Relaxed structures: Pnma Ru2Si(010) on P-3m1 Sb2Te(0001)

4 cells of Ru2Si(010) on 10 of Sb2Te(0001), with [001] along [1-100]; the film is strained by +2.5% and +1.2% in the plane and −2.3% along its normal. The learned potential PET-MAD placed the film on the substrate, for up to three pairs of terminations. DFT then relaxed up to 6 Å on each side of the interface, with the rest of the substrate held and the rest of the film rigid, and the same atoms of each slab alone.

The interface (96 Ru, 60 Sb, 48 Si and 30 Te atoms), relaxed in r2SCAN+rVV10:
234
Lattice="0 7.4751 0 -21.5787 0 0 0 0 40.32" pbc="T T F"
Te -17.263 2.493 6.555
Te -12.947 2.493 6.555
Te -8.631 2.493 6.555
Te -4.315 2.493 6.555
Te 0 2.493 6.555
Te -19.421 6.23 6.555
Te -15.105 6.23 6.555
Te -10.789 6.23 6.555
Te -6.473 6.23 6.555
Te -2.158 6.23 6.555
Sb -19.416 1.25 8.234
Sb -15.1 1.25 8.234
Sb -10.785 1.25 8.234
Sb -6.469 1.25 8.234
Sb -2.153 1.25 8.234
Sb -21.574 4.988 8.234
Sb -17.258 4.988 8.234
Sb -12.943 4.988 8.234
Sb -8.627 4.988 8.234
Sb -4.311 4.988 8.234
Te -17.262 0.002 10.197
Te -12.947 0.002 10.197
Te -8.631 0.002 10.197
Te -4.315 0.002 10.197
Te 0.001 0.002 10.197
Te -19.42 3.739 10.197
Te -15.104 3.739 10.197
Te -10.789 3.739 10.197
Te -6.473 3.739 10.197
Te -2.157 3.739 10.197
Sb -17.263 2.492 12.116
Sb -12.947 2.492 12.116
Sb -8.632 2.492 12.116
Sb -4.316 2.492 12.116
Sb 0 2.492 12.116
Sb -19.421 6.229 12.116
Sb -15.105 6.229 12.116
Sb -10.789 6.229 12.116
Sb -6.474 6.229 12.116
Sb -2.158 6.229 12.116
Te -19.421 1.246 13.807
Te -15.105 1.246 13.807
Te -10.789 1.246 13.807
Te -6.474 1.246 13.807
Te -2.158 1.246 13.807
Te -17.263 4.983 13.807
Te -12.947 4.983 13.807
Te -8.632 4.983 13.807
Te -4.316 4.983 13.807
Te 0 4.983 13.807
Sb -17.263 0 16.358
Sb -12.947 0 16.358
Sb -8.632 0 16.358
Sb -4.316 0 16.358
Sb 0 0 16.358
Sb -19.421 3.737 16.358
Sb -15.105 3.737 16.358
Sb -10.789 3.737 16.358
Sb -6.474 3.737 16.358
Sb -2.158 3.737 16.358
Sb -15.136 6.265 17.811
Sb -21.552 2.46 17.945
Sb -17.294 2.492 17.873
Sb -12.951 2.53 17.922
Sb -4.293 2.498 17.895
Sb -19.327 6.183 17.945
Sb -10.799 6.237 17.86
Sb -2.153 6.227 17.882
Sb -6.509 6.263 17.929
Sb -8.567 2.469 17.962
Sb -17.227 4.883 19.867
Sb -13.051 5.478 19.881
Sb -8.783 4.988 19.971
Sb -19.328 1.101 20.064
Sb -2.117 1.106 20.132
Sb -21.521 4.9 20.133
Sb -4.362 4.923 20.053
Sb -6.443 1.272 20.265
Sb -15.795 2.028 21.275
Sb -10.94 1.675 21.417
Sb -19.223 3.63 21.461
Sb -2.167 3.674 21.489
Sb -6.669 3.955 21.648
Sb -13.532 0.323 21.671
Sb -21.453 7.408 21.731
Sb -11.171 4.546 21.809
Sb -4.13 7.204 21.849
Sb -8.458 7.27 21.759
Sb -17.61 6.86 21.992
Sb -14.646 4.728 22.221
Ru -16.186 0.969 23.693
Ru -9.838 0.996 23.771
Ru -12.932 3.618 23.942
Ru -5.595 5.53 23.894
Ru -4.787 0.97 24.04
Ru -21.043 1.077 24.044
Ru -18.536 3.335 23.967
Ru -7.379 3.3 24.037
Ru -2.029 3.369 24.019
Ru -16.443 5.535 24.038
Ru -19.251 6.16 23.962
Ru -2.921 6.219 24.029
Ru -13.674 6.574 24.004
Si -7.252 0.896 24.146
Si -18.511 0.96 24.135
Si -1.998 0.96 24.097
Si -12.287 1.2 24.073
Si -9.793 3.422 24.103
Si -4.559 3.365 24.078
Si -21.005 3.519 24.101
Ru -10.911 5.648 24.107
Ru -0.299 5.748 24.072
Ru -8.214 6.126 24.091
Si -15.411 3.155 24.179
Ru -13.905 1.774 25.8
Si -15.176 7.026 25.782
Ru -11.144 2.467 25.916
Si -17.691 4.701 25.876
Si -6.718 4.74 25.907
Si -12.262 4.786 25.919
Si -20.336 7.087 25.915
Si -9.47 7.05 25.916
Si -4.057 7.084 25.933
Ru -16.673 2.396 26.038
Ru -14.674 4.524 25.962
Ru -9.17 4.524 26.033
Ru -3.895 4.548 25.976
Ru -20.111 4.56 26.009
Si -1.447 4.791 25.952
Ru -6.479 7.221 25.995
Ru -17.541 7.251 25.961
Ru -11.877 7.286 25.987
Ru -1.201 7.325 25.999
Ru -8.458 1.862 26.075
Ru -3.103 1.93 26.085
Ru -5.764 2.422 26.1
Ru -0.443 2.457 26.134
Ru -19.366 1.951 26.157
Ru -15.588 0.74 27.88
Ru -10.24 0.765 27.938
Si -12.753 1.036 27.919
Si -15.37 3.269 27.922
Ru -12.893 3.513 27.891
Ru -16.415 5.599 27.912
Ru -10.999 5.596 27.928
Ru -13.714 6.198 27.886
Ru -8.296 6.233 27.95
Ru -2.897 6.2 27.948
Ru -21.022 0.734 27.965
Ru -4.771 0.754 27.963
Si -18.045 1.088 27.967
Si -7.219 1.076 27.958
Si -1.906 1.083 27.974
Si -20.773 3.274 27.982
Si -9.991 3.256 27.952
Si -4.58 3.284 27.968
Ru -18.302 3.611 27.954
Ru -7.492 3.594 27.956
Ru -2.134 3.611 27.96
Ru -5.593 5.605 27.966
Ru -0.214 5.617 27.954
Ru -19.111 6.217 27.964
Ru -19.291 1.864 29.918
Ru -13.896 1.864 29.918
Ru -8.502 1.864 29.918
Ru -3.107 1.864 29.918
Ru -16.591 2.477 29.92
Ru -11.197 2.477 29.92
Ru -5.802 2.477 29.92
Ru -0.407 2.477 29.92
Ru -20.056 4.493 29.902
Ru -14.662 4.493 29.902
Ru -9.267 4.493 29.902
Ru -3.872 4.493 29.902
Si -17.604 4.817 29.909
Si -12.209 4.817 29.909
Si -6.815 4.817 29.909
Si -1.42 4.817 29.909
Si -20.303 7 29.907
Si -14.909 7 29.907
Si -9.514 7 29.907
Si -4.12 7 29.907
Ru -17.362 7.322 29.9
Ru -11.968 7.322 29.9
Ru -6.573 7.322 29.9
Ru -1.178 7.322 29.9
Ru -16.37 5.649 31.816
Ru -10.976 5.649 31.816
Ru -5.581 5.649 31.816
Ru -0.186 5.649 31.816
Ru -19.07 6.168 31.814
Ru -13.675 6.168 31.814
Ru -8.28 6.168 31.814
Ru -2.886 6.168 31.814
Ru -20.992 0.79 31.889
Ru -15.597 0.79 31.889
Ru -10.202 0.79 31.889
Ru -4.808 0.79 31.889
Si -18.035 0.996 31.892
Si -12.641 0.996 31.892
Si -7.246 0.996 31.892
Si -1.851 0.996 31.892
Si -20.731 3.344 31.893
Si -15.336 3.344 31.893
Si -9.941 3.344 31.893
Si -4.547 3.344 31.893
Ru -18.293 3.552 31.889
Ru -12.898 3.552 31.889
Ru -7.503 3.552 31.889
Ru -2.109 3.552 31.889
Ru -19.284 1.887 33.696
Ru -13.889 1.887 33.696
Ru -8.494 1.887 33.696
Ru -3.1 1.887 33.696
Ru -16.589 2.455 33.698
Ru -11.194 2.455 33.698
Ru -5.8 2.455 33.698
Ru -0.405 2.455 33.698
Ru -20.1 4.63 33.825
Ru -14.706 4.63 33.825
Ru -9.311 4.63 33.825
Ru -3.916 4.63 33.825
Si -17.518 4.714 33.817
Si -12.124 4.714 33.817
Si -6.729 4.714 33.817
Si -1.335 4.714 33.817
Si -20.221 7.1 33.816
Si -14.826 7.1 33.816
Si -9.431 7.1 33.816
Si -4.037 7.1 33.816
Ru -17.411 7.183 33.824
Ru -12.016 7.183 33.824
Ru -6.622 7.183 33.824
Ru -1.227 7.183 33.824

The strained slab of Pnma Ru2Si(010) alone (96 Ru and 48 Si atoms), relaxed in r2SCAN+rVV10:
144
Lattice="0 7.4751 0 -21.5787 0 0 0 0 23.04" pbc="T T F"
Ru -20.98 0.899 6.612
Ru -15.586 0.899 6.612
Ru -10.191 0.899 6.612
Ru -4.796 0.899 6.612
Si -18.193 0.962 6.608
Si -12.798 0.962 6.608
Si -7.404 0.962 6.608
Si -2.009 0.962 6.608
Si -20.89 3.383 6.607
Ru -18.283 3.445 6.612
Si -15.496 3.383 6.607
Ru -12.889 3.445 6.612
Si -10.101 3.383 6.607
Ru -7.494 3.445 6.612
Si -4.707 3.383 6.607
Ru -2.099 3.445 6.612
Ru -16.455 5.641 6.728
Ru -11.06 5.641 6.728
Ru -5.666 5.641 6.728
Ru -0.271 5.641 6.728
Ru -19.152 6.179 6.728
Ru -13.758 6.179 6.728
Ru -8.363 6.179 6.728
Ru -2.969 6.179 6.728
Ru -20.103 4.505 8.547
Ru -14.709 4.505 8.547
Ru -9.314 4.505 8.547
Ru -3.919 4.505 8.547
Ru -17.406 7.314 8.547
Ru -12.011 7.314 8.547
Ru -6.617 7.314 8.547
Ru -1.222 7.314 8.547
Ru -19.321 1.907 8.616
Ru -13.926 1.907 8.616
Ru -8.531 1.907 8.616
Ru -3.137 1.907 8.616
Ru -16.623 2.438 8.616
Ru -11.228 2.438 8.616
Ru -5.834 2.438 8.616
Ru -0.439 2.438 8.616
Si -17.672 4.755 8.551
Si -12.278 4.755 8.551
Si -6.883 4.755 8.551
Si -1.488 4.755 8.551
Si -20.37 7.065 8.551
Si -14.975 7.065 8.551
Si -9.581 7.065 8.551
Si -4.186 7.065 8.551
Ru -21.042 0.766 10.539
Ru -15.648 0.766 10.539
Ru -10.253 0.766 10.539
Ru -4.858 0.766 10.539
Si -18.127 1.071 10.537
Si -12.732 1.071 10.537
Si -7.338 1.071 10.537
Si -1.943 1.071 10.537
Si -20.824 3.274 10.537
Si -15.429 3.274 10.537
Si -10.035 3.274 10.537
Si -4.64 3.274 10.537
Ru -18.344 3.579 10.54
Ru -12.949 3.579 10.54
Ru -7.555 3.579 10.54
Ru -2.16 3.579 10.54
Ru -16.428 5.613 10.521
Ru -11.033 5.613 10.521
Ru -5.638 5.613 10.521
Ru -0.244 5.613 10.521
Ru -19.125 6.206 10.521
Ru -13.731 6.206 10.521
Ru -8.336 6.206 10.521
Ru -2.942 6.206 10.521
Ru -19.333 1.866 12.506
Ru -13.938 1.866 12.506
Ru -8.544 1.866 12.506
Ru -3.149 1.866 12.506
Ru -16.634 2.478 12.508
Ru -11.239 2.478 12.508
Ru -5.844 2.478 12.508
Ru -0.45 2.478 12.508
Ru -20.098 4.495 12.489
Ru -14.704 4.495 12.489
Ru -9.309 4.495 12.489
Ru -3.914 4.495 12.489
Si -17.646 4.819 12.497
Si -12.251 4.819 12.497
Si -6.857 4.819 12.497
Si -1.462 4.819 12.497
Si -20.346 7.002 12.495
Si -14.951 7.002 12.495
Si -9.556 7.002 12.495
Si -4.162 7.002 12.495
Ru -17.404 7.324 12.488
Ru -12.01 7.324 12.488
Ru -6.615 7.324 12.488
Ru -1.22 7.324 12.488
Ru -16.413 5.651 14.404
Ru -11.018 5.651 14.404
Ru -5.623 5.651 14.404
Ru -0.229 5.651 14.404
Ru -19.112 6.17 14.402
Ru -13.717 6.17 14.402
Ru -8.323 6.17 14.402
Ru -2.928 6.17 14.402
Ru -21.034 0.792 14.477
Ru -15.639 0.792 14.477
Ru -10.244 0.792 14.477
Ru -4.85 0.792 14.477
Si -18.077 0.998 14.48
Si -12.683 0.998 14.48
Si -7.288 0.998 14.48
Si -1.893 0.998 14.48
Si -20.773 3.346 14.481
Si -15.378 3.346 14.481
Si -9.984 3.346 14.481
Si -4.589 3.346 14.481
Ru -18.335 3.553 14.477
Ru -12.94 3.553 14.477
Ru -7.545 3.553 14.477
Ru -2.151 3.553 14.477
Ru -19.326 1.889 16.284
Ru -13.931 1.889 16.284
Ru -8.536 1.889 16.284
Ru -3.142 1.889 16.284
Ru -16.631 2.457 16.286
Ru -11.236 2.457 16.286
Ru -5.842 2.457 16.286
Ru -0.447 2.457 16.286
Ru -20.142 4.632 16.413
Ru -14.748 4.632 16.413
Ru -9.353 4.632 16.413
Ru -3.958 4.632 16.413
Si -17.561 4.716 16.405
Si -12.166 4.716 16.405
Si -6.771 4.716 16.405
Si -1.377 4.716 16.405
Si -20.263 7.102 16.403
Si -14.868 7.102 16.403
Si -9.473 7.102 16.403
Si -4.079 7.102 16.403
Ru -17.453 7.185 16.412
Ru -12.059 7.185 16.412
Ru -6.664 7.185 16.412
Ru -1.269 7.185 16.412

The interface (96 Ru, 60 Sb, 48 Si and 30 Te atoms), relaxed in r2SCAN+rVV10:
234
Lattice="0 7.4751 0 -21.5787 0 0 0 0 40.96" pbc="T T F"
Sb -21.574 0.003 6.817
Sb -17.259 0.003 6.817
Sb -12.943 0.003 6.817
Sb -8.627 0.003 6.817
Sb -4.311 0.003 6.817
Sb -19.416 3.74 6.817
Sb -15.101 3.74 6.817
Sb -10.785 3.74 6.817
Sb -6.469 3.74 6.817
Sb -2.154 3.74 6.817
Sb -21.573 2.499 8.333
Sb -17.258 2.499 8.333
Sb -12.942 2.499 8.333
Sb -8.626 2.499 8.333
Sb -4.31 2.499 8.333
Sb -19.415 6.237 8.333
Sb -15.1 6.237 8.333
Sb -10.784 6.237 8.333
Sb -6.468 6.237 8.333
Sb -2.152 6.237 8.333
Sb -19.424 1.243 10.634
Sb -15.109 1.243 10.634
Sb -10.793 1.243 10.634
Sb -6.477 1.243 10.634
Sb -2.162 1.243 10.634
Sb -17.267 4.981 10.634
Sb -12.951 4.981 10.634
Sb -8.635 4.981 10.634
Sb -4.319 4.981 10.634
Sb -0.004 4.981 10.634
Sb -17.263 0 12.148
Sb -12.947 0 12.148
Sb -8.632 0 12.148
Sb -4.316 0 12.148
Sb 0 0 12.148
Sb -19.421 3.737 12.148
Sb -15.105 3.737 12.148
Sb -10.789 3.737 12.148
Sb -6.474 3.737 12.148
Sb -2.158 3.737 12.148
Te -17.263 2.492 14.699
Te -12.947 2.492 14.699
Te -8.632 2.492 14.699
Te -4.316 2.492 14.699
Te 0 2.492 14.699
Te -19.421 6.229 14.699
Te -15.105 6.229 14.699
Te -10.789 6.229 14.699
Te -6.474 6.229 14.699
Te -2.158 6.229 14.699
Sb -19.421 1.246 16.39
Sb -15.105 1.246 16.39
Sb -10.789 1.246 16.39
Sb -6.474 1.246 16.39
Sb -2.158 1.246 16.39
Sb -17.263 4.983 16.39
Sb -12.947 4.983 16.39
Sb -8.632 4.983 16.39
Sb -4.316 4.983 16.39
Sb 0 4.983 16.39
Te -8.714 0.022 18.33
Te -17.282 0.078 18.264
Te -12.927 0.098 18.282
Te -19.403 3.716 18.341
Te -10.752 3.74 18.345
Te -6.464 3.715 18.347
Te -4.321 7.412 18.339
Te -2.199 3.721 18.362
Te -21.54 7.418 18.364
Te -15.088 3.778 18.526
Sb -19.372 6.194 20.098
Sb -6.519 6.193 20.077
Sb -15.014 6.332 20.082
Sb -12.905 2.667 20.188
Sb -2.159 6.109 20.239
Sb -0.02 2.466 20.311
Sb -8.631 2.468 20.412
Sb -11.076 6.108 20.417
Sb -4.36 2.306 20.532
Te -21.407 4.924 21.837
Te -4.408 4.931 21.82
Te -8.844 5.146 21.946
Te -10.772 1.133 22.074
Te -2.12 1.089 22.192
Te -6.522 0.963 22.27
Te -13.696 4.848 22.336
Te -19.949 0.897 22.373
Sb -16.732 2.719 22.533
Te -17.095 6.295 22.53
Te -14.071 0.761 22.625
Ru -15.667 4.747 24.16
Ru -0.069 0.042 24.301
Ru -16.181 0.545 24.277
Ru -12.456 2.074 24.304
Ru -18.602 2.34 24.276
Ru -7.955 6.92 24.343
Ru -7.184 2.318 24.429
Ru -1.88 2.392 24.448
Ru -9.557 4.648 24.395
Ru -20.812 4.661 24.389
Ru -4.42 4.719 24.395
Ru -13.365 6.479 24.429
Ru -18.916 6.948 24.43
Ru -5.314 0.08 24.47
Si -9.648 2.22 24.522
Si -4.417 2.316 24.531
Si -11.91 4.437 24.455
Si -18.148 4.635 24.522
Si -6.913 4.713 24.501
Si -1.791 4.832 24.521
Ru -2.688 7.062 24.511
Ru -10.614 7.402 24.464
Si -20.96 2.292 24.578
Si -14.816 2.588 24.593
Si -17.612 0.881 26.225
Ru -13.573 3.953 26.198
Si -11.884 0.865 26.32
Si -1.179 0.922 26.309
Si -6.482 0.958 26.338
Ru -14.287 1.061 26.331
Ru -16.369 3.119 26.341
Ru -17.186 5.833 26.334
Si -20.044 6.017 26.32
Si -14.819 6.138 26.283
Si -9.084 6.062 26.335
Ru -20.005 1.079 26.396
Ru -8.906 1.073 26.39
Ru -3.621 1.193 26.419
Ru -10.863 3.175 26.41
Ru -11.519 5.843 26.387
Ru -6.312 5.886 26.408
Ru -0.89 5.908 26.392
Si -3.877 6.12 26.366
Ru -5.521 3.272 26.49
Ru -19.097 3.708 26.516
Ru -8.173 3.736 26.523
Ru -2.854 3.799 26.52
Ru -0.221 3.285 26.565
Ru -16.153 0.029 28.282
Ru -10.72 0.065 28.348
Ru -18.051 2.042 28.319
Ru -12.665 2.127 28.301
Si -15.151 2.312 28.293
Si -17.743 4.566 28.344
Si -12.428 4.601 28.344
Ru -15.307 4.848 28.275
Ru -18.841 6.911 28.344
Ru -13.418 6.919 28.321
Ru -21.543 0.053 28.394
Ru -5.323 0.06 28.357
Ru -7.2 2.067 28.376
Ru -1.853 2.067 28.367
Si -20.513 2.405 28.384
Si -9.662 2.393 28.356
Si -4.319 2.417 28.387
Si -6.981 4.593 28.387
Si -1.642 4.63 28.378
Ru -20.751 4.933 28.377
Ru -9.93 4.914 28.355
Ru -4.538 4.932 28.376
Ru -8.011 6.927 28.386
Ru -2.638 6.953 28.352
Si -17.331 0.85 30.314
Si -11.937 0.85 30.314
Si -6.542 0.85 30.314
Si -1.147 0.85 30.314
Ru -19.785 1.172 30.308
Ru -14.39 1.172 30.308
Ru -8.995 1.172 30.308
Ru -3.601 1.172 30.308
Ru -16.319 3.189 30.325
Ru -10.924 3.189 30.325
Ru -5.529 3.189 30.325
Ru -0.135 3.189 30.325
Ru -19.014 3.801 30.327
Ru -13.619 3.801 30.327
Ru -8.225 3.801 30.327
Ru -2.83 3.801 30.327
Ru -17.084 5.818 30.309
Ru -11.69 5.818 30.309
Ru -6.295 5.818 30.309
Ru -0.9 5.818 30.309
Si -20.026 6.141 30.316
Si -14.632 6.141 30.316
Si -9.237 6.141 30.316
Si -3.842 6.141 30.316
Ru -21.492 0.017 32.221
Ru -16.098 0.017 32.221
Ru -10.703 0.017 32.221
Ru -5.308 0.017 32.221
Ru -18.793 6.974 32.223
Ru -13.398 6.974 32.223
Ru -8.004 6.974 32.223
Ru -2.609 6.974 32.223
Ru -18.02 2.114 32.297
Ru -12.625 2.114 32.297
Ru -7.23 2.114 32.297
Ru -1.835 2.114 32.297
Si -20.458 2.321 32.299
Si -15.063 2.321 32.299
Si -9.668 2.321 32.299
Si -4.274 2.321 32.299
Si -17.759 4.668 32.3
Si -12.364 4.668 32.3
Si -6.969 4.668 32.3
Si -1.575 4.668 32.3
Ru -20.715 4.876 32.296
Ru -15.321 4.876 32.296
Ru -9.926 4.876 32.296
Ru -4.531 4.876 32.296
Ru -16.311 3.212 34.103
Ru -10.917 3.212 34.103
Ru -5.522 3.212 34.103
Ru -0.128 3.212 34.103
Ru -19.011 3.78 34.105
Ru -13.617 3.78 34.105
Ru -8.222 3.78 34.105
Ru -2.827 3.78 34.105
Si -17.248 0.95 34.223
Si -11.854 0.95 34.223
Si -6.459 0.95 34.223
Si -1.065 0.95 34.223
Ru -19.834 1.032 34.231
Ru -14.439 1.032 34.231
Ru -9.044 1.032 34.231
Ru -3.65 1.032 34.231
Si -19.941 6.038 34.224
Ru -17.128 5.955 34.232
Si -14.546 6.038 34.224
Ru -11.734 5.955 34.232
Si -9.152 6.038 34.224
Ru -6.339 5.955 34.232
Si -3.757 6.038 34.224
Ru -0.944 5.955 34.232
